Relaxed structures from a DFT study of these cases:
- a Si dangling bond (backed by three C) with N in place of the Si near the interface of SiO2 on the polar faces of 4H-SiC
- a Si dangling bond (backed by three C) near the interface of SiO2 on the polar faces of 4H-SiC

They can include metastable forms and reference structures, such as a clean host or a free molecule. Learned potentials proposed many of the starting structures, and made any amorphous part.

A periodic cell (C91H7NO63Si119, charge -2), relaxed in HSE06:
281
Lattice="11.0972 0 0 -0.4268 11.089 0 -0.8096 0.6209 25.9901" pbc="T T T"
C 4.062 4.63 0.507
C 3.169 7.621 0.632
C 7.97 1.044 0.742
C 4.941 1.629 0.656
C 0.974 5.296 0.733
C 6.158 6.858 0.708
C 8.274 9.03 0.704
C 10.856 0.11 0.776
C 1.893 2.377 0.771
C 10.021 3.048 0.801
C 7.038 3.887 0.785
C 9.189 6.065 0.812
C 0.187 8.286 0.813
C 5.311 9.814 0.788
C 2.323 10.558 0.772
Si 3.634 2.893 1.248
Si 2.756 5.847 1.186
Si 5.74 5.124 1.304
Si 4.88 8.083 1.343
Si 7.039 10.324 1.288
Si 1.465 0.658 1.397
Si 6.604 2.172 1.365
Si 0.614 3.575 1.402
Si 8.743 4.317 1.404
Si -0.221 6.581 1.449
Si 7.858 7.319 1.357
Si 1.899 8.815 1.358
Si 9.985 9.496 1.389
Si 4.042 11.039 1.375
Si 9.639 1.362 1.514
C 2.761 5.838 3.128
C 6.604 2.147 3.243
C 3.631 2.894 3.166
C 5.737 5.107 3.197
C 7.884 7.316 3.233
C 4.886 8.068 3.219
C 1.914 8.801 3.237
C 7.043 10.31 3.197
C 4.045 11.032 3.246
C 1.477 0.664 3.267
C 9.612 1.385 3.34
C 0.629 3.604 3.27
C 8.745 4.353 3.268
C -0.212 6.567 3.294
C 10.007 9.518 3.263
Si 2.352 4.121 3.834
Si 4.459 6.337 3.835
Si 6.601 8.568 3.846
Si 6.18 0.426 3.876
Si 3.195 1.174 3.869
Si 0.221 1.891 3.936
Si 8.308 2.631 3.905
Si 5.32 3.383 3.856
Si 10.456 4.84 3.905
Si 7.448 5.591 3.864
Si 1.508 7.067 3.863
Si 9.591 7.8 3.899
Si 3.617 9.303 3.878
Si 0.628 10.022 3.893
Si 8.735 10.747 3.912
C 5.326 3.377 5.744
C 2.358 4.12 5.732
C 7.457 5.593 5.743
C 4.469 6.338 5.726
C 1.509 7.067 5.746
C 6.603 8.562 5.735
C 6.181 0.414 5.758
C 3.197 1.167 5.759
C 0.215 1.893 5.799
C 8.31 2.63 5.774
C 10.458 4.845 5.772
C 9.598 7.803 5.77
C 3.621 9.299 5.761
C 0.634 10.025 5.775
C 8.735 10.753 5.78
Si 1.497 0.663 6.419
Si 9.592 1.394 6.4
Si 6.599 2.136 6.394
Si 3.627 2.886 6.4
Si 0.657 3.625 6.397
Si 8.743 4.361 6.388
Si 5.747 5.108 6.374
Si 2.779 5.838 6.396
Si -0.2 6.574 6.384
Si 7.879 7.324 6.376
Si 4.899 8.061 6.385
Si 1.922 8.792 6.402
Si 10.022 9.529 6.41
Si 7.027 10.275 6.409
Si 4.048 11.021 6.407
C 5.752 5.109 8.24
C -0.19 6.579 8.242
C 7.88 7.331 8.237
C 1.498 0.666 8.293
C 9.592 1.393 8.258
C 6.598 2.127 8.264
C 3.631 2.876 8.279
C 0.666 3.627 8.26
C 8.753 4.362 8.252
C 2.784 5.833 8.273
C 4.904 8.058 8.264
C 1.923 8.79 8.275
C 10.023 9.538 8.277
C 7.027 10.28 8.286
C 4.046 11.015 8.29
Si 9.188 6.122 8.847
Si 7.89 0.918 8.929
Si 1.93 2.398 8.944
Si 10.061 3.109 8.863
Si 7.017 3.859 8.856
Si 4.061 4.598 8.93
Si 1.081 5.347 8.934
Si 6.184 6.827 8.909
Si 3.205 7.555 8.935
Si 0.211 8.301 8.906
Si 8.309 9.045 8.915
Si 5.321 9.777 8.934
Si 2.342 10.511 8.939
Si -0.647 11.269 8.918
Si 4.899 1.646 8.958
C 10.077 3.102 10.71
C 7.026 3.85 10.699
C 9.198 6.139 10.685
C 7.896 0.924 10.825
C 1.931 2.405 10.834
C 4.079 4.593 10.797
C 1.086 5.35 10.817
C 6.192 6.828 10.792
C 3.204 7.559 10.812
C 0.19 8.31 10.767
C 8.301 9.051 10.79
C 5.318 9.776 10.82
C 2.33 10.504 10.819
C -0.654 11.286 10.791
C 4.901 1.636 10.869
Si 8.774 4.376 11.114
Si 1.484 0.669 11.436
Si 5.798 5.087 11.412
Si -0.203 6.589 11.433
Si 7.91 7.309 11.428
Si 1.878 8.757 11.447
Si 10.012 9.56 11.399
Si 7.024 10.28 11.443
Si 9.607 1.438 11.462
Si 6.626 2.166 11.464
Si 3.63 2.901 11.517
Si 0.635 3.638 11.47
Si 2.804 5.835 11.522
Si 4.904 8.047 11.475
Si 4.021 10.978 11.489
C 8.836 4.411 12.834
C 9.959 9.638 13.239
C 1.467 0.67 13.283
C 5.904 5.074 13.285
C 2.945 5.762 13.305
C -0.168 6.692 13.308
C 7.937 7.311 13.313
C 1.71 8.668 13.303
C 7.001 10.292 13.321
C 9.596 1.489 13.425
C 6.649 2.182 13.387
C 0.61 3.643 13.398
C 4.922 8.034 13.392
C 3.978 10.914 13.391
C 3.617 2.876 13.459
Si 7.703 5.482 13.802
Si 6.137 0.413 13.944
Si 8.411 2.936 13.873
Si 10.314 4.886 13.864
Si 4.564 6.257 13.883
Si 9.707 7.903 13.878
Si 0.563 9.986 13.894
Si 8.702 10.82 13.914
Si 3.158 1.117 13.952
Si 0.249 1.899 13.983
Si 5.368 3.418 13.954
Si 2.306 4.245 13.993
N 0.761 7.7 14.028
Si 6.652 8.526 13.951
Si 3.456 9.085 13.998
C 8.789 4.444 15.14
O 4.836 6.184 15.534
O 9.491 7.989 15.505
O 0.622 10.218 15.538
O 6.024 0.457 15.565
O 2.947 1.004 15.591
O 5.488 3.63 15.601
O 2.016 4.406 15.636
O 6.938 8.607 15.594
O 3.285 8.951 15.637
O 8.687 10.56 15.553
O 0.417 1.676 15.656
Si 8.437 9.045 16.107
Si 1.51 0.543 16.189
H 8.76 4.476 16.225
Si 5.17 4.938 16.496
O 2.308 6.758 16.948
H 10.375 1.762 17.046
Si 2.364 5.149 17.016
Si 2.975 8.225 17.045
Si 6.159 0.748 17.121
O 7.401 1.757 17.341
O 3.86 4.664 17.414
O 4.84 1.486 17.726
O 6.255 5.261 17.658
O 8.669 8.996 17.693
O 4.416 8.152 17.797
O 1.196 11.493 17.806
O 9.99 1.581 17.916
O 5.953 10.4 17.85
O 2.005 9.067 18.049
O 1.485 4.622 18.288
Si 8.575 2.163 18.361
O 8.668 3.784 18.521
Si 5.476 9.045 18.601
O 8.883 6.504 18.714
Si 8.312 8.013 18.909
Si 1.43 10.308 18.9
O 6.699 8.068 19.015
Si 4.502 2.227 19.12
Si 5.825 5.04 19.233
O 2.943 2.618 19.257
O 5.424 3.49 19.434
Si 8.634 5.09 19.476
Si 1.851 3.744 19.599
O 0.022 10.018 19.642
H 4.788 5.945 19.716
O 8.172 1.46 19.768
O 4.804 9.536 19.981
O 7.164 5.229 20.137
O 2.459 10.643 20.142
O 0.491 3.052 20.153
O 4.901 1.159 20.261
O 8.968 8.618 20.252
O 9.73 4.876 20.644
Si 4.009 10.758 20.639
O 2.411 4.668 20.849
Si 10.044 9.686 20.792
Si 8.663 1.174 21.265
Si -0.547 3.624 21.262
O 9.231 10.984 21.323
O 9.529 2.472 21.726
O 1.055 6.706 21.76
O -0.281 8.999 22.049
O 7.333 0.95 22.191
Si 1.645 5.245 22.154
O 4.494 10.692 22.195
O 0.391 4.232 22.463
Si 0.186 7.639 22.752
Si 5.608 11.525 23.038
O 9.976 6.785 23.224
O 2.528 5.478 23.496
O 5.22 1.559 23.841
O 1.142 7.937 24.033
O 8.839 4.457 24.129
O 4.123 3.696 24.239
O 9.766 2.03 24.337
O 5.067 5.994 24.316
O 3.93 8.183 24.282
O 6.673 8.243 24.302
O 6.162 10.64 24.263
O 2.627 1.583 24.386
O 2.386 10.12 24.352
O 8.708 10.382 24.356
O 0.003 11.244 24.354
Si 9.6 5.872 24.492
Si 3.672 5.169 24.608
Si 4.084 2.2 24.764
Si 5.313 7.512 24.835
Si 2.436 8.564 24.776
Si 7.308 9.678 24.841
Si 1.502 11.323 24.925
Si 9.635 11.627 24.908
Si 8.805 3.117 25.072
O -0.089 5.669 25.309
O 7.456 2.138 25.355
O 8.559 6.757 25.37
H 1.001 3.007 25.668
H 6.26 4.493 25.682
H -0.64 8.862 25.709
H 4.475 10.448 25.686
